Relaxed surfaces of Sc5C6Ta2Br (R-3m)

Miller indices refer to the conventional cell with roughly a = 3.3 Å, c = 59.5 Å. A slab's termination, or an adsorbate's site, needn't be the most stable one. Unless it was free, the lattice is the bulk crystal's, which may come from another functional.

A (0 1 -1 14) slab (5 Br, 30 C, 25 Sc and 10 Ta atoms), relaxed in r2SCAN with the first 16 atoms held:
70
Lattice="3.2792 0 0 0 23.9204 0 0 0 25.2521" pbc="T T F"
Sc 1.64 9.622 10.71
Sc 0 3.285 12.178
Sc 0 0.161 12.373
C 1.64 1.889 12.386
C 1.64 22.391 12.385
Ta 0 20.849 12.496
Br 1.64 5.667 12.626
C 1.64 15.941 12.641
Sc 0 17.627 12.626
C 1.64 19.313 12.611
Ta 0 14.405 12.756
C 1.64 9.444 12.866
Sc 0 11.173 12.879
C 1.64 12.863 12.867
Sc 0 8.048 13.074
Sc 1.64 1.712 14.542
Br 1.64 8.834 6.971
Sc 0 6.361 7.215
C 1.64 5.037 7.5
Sc 0 3.142 7.66
C 1.64 1.492 7.767
C 1.64 18.988 8.031
Sc 0 20.666 7.985
C 1.64 22.387 7.986
Ta 0 23.894 8.027
Sc 0 11.284 8.167
C 1.64 12.696 8.154
Sc 0 14.315 8.171
C 1.64 16.017 8.229
Ta 0 17.499 8.278
Sc 1.64 4.867 9.69
Br 0 7.302 9.92
C 0 3.484 9.99
C 0 0.026 10.071
Sc 1.64 1.725 10.06
Ta 1.64 22.33 10.2
C 0 17.487 10.328
Sc 1.64 19.174 10.34
C 0 20.847 10.282
C 0 10.978 10.416
Ta 1.64 15.898 10.441
Sc 1.64 12.711 10.46
C 0 14.407 10.518
C 0 20.847 14.734
C 0 0.355 14.836
Ta 1.64 19.356 14.811
Sc 1.64 22.543 14.792
Sc 1.64 16.08 14.912
C 0 17.767 14.924
C 0 14.407 14.97
Ta 1.64 12.924 15.052
Sc 1.64 9.609 15.192
C 0 11.307 15.181
Br 0 4.031 15.332
C 0 7.849 15.262
Sc 1.64 6.467 15.562
Ta 0 17.755 16.974
C 1.64 19.237 17.023
Sc 0 0.05 17.085
Sc 0 20.939 17.081
C 1.64 22.558 17.098
Ta 0 11.36 17.226
C 1.64 16.266 17.221
C 1.64 12.867 17.266
Sc 0 14.588 17.267
C 1.64 9.841 17.485
Sc 0 8.192 17.592
C 1.64 6.297 17.752
Sc 0 4.972 18.037
Br 1.64 2.5 18.281
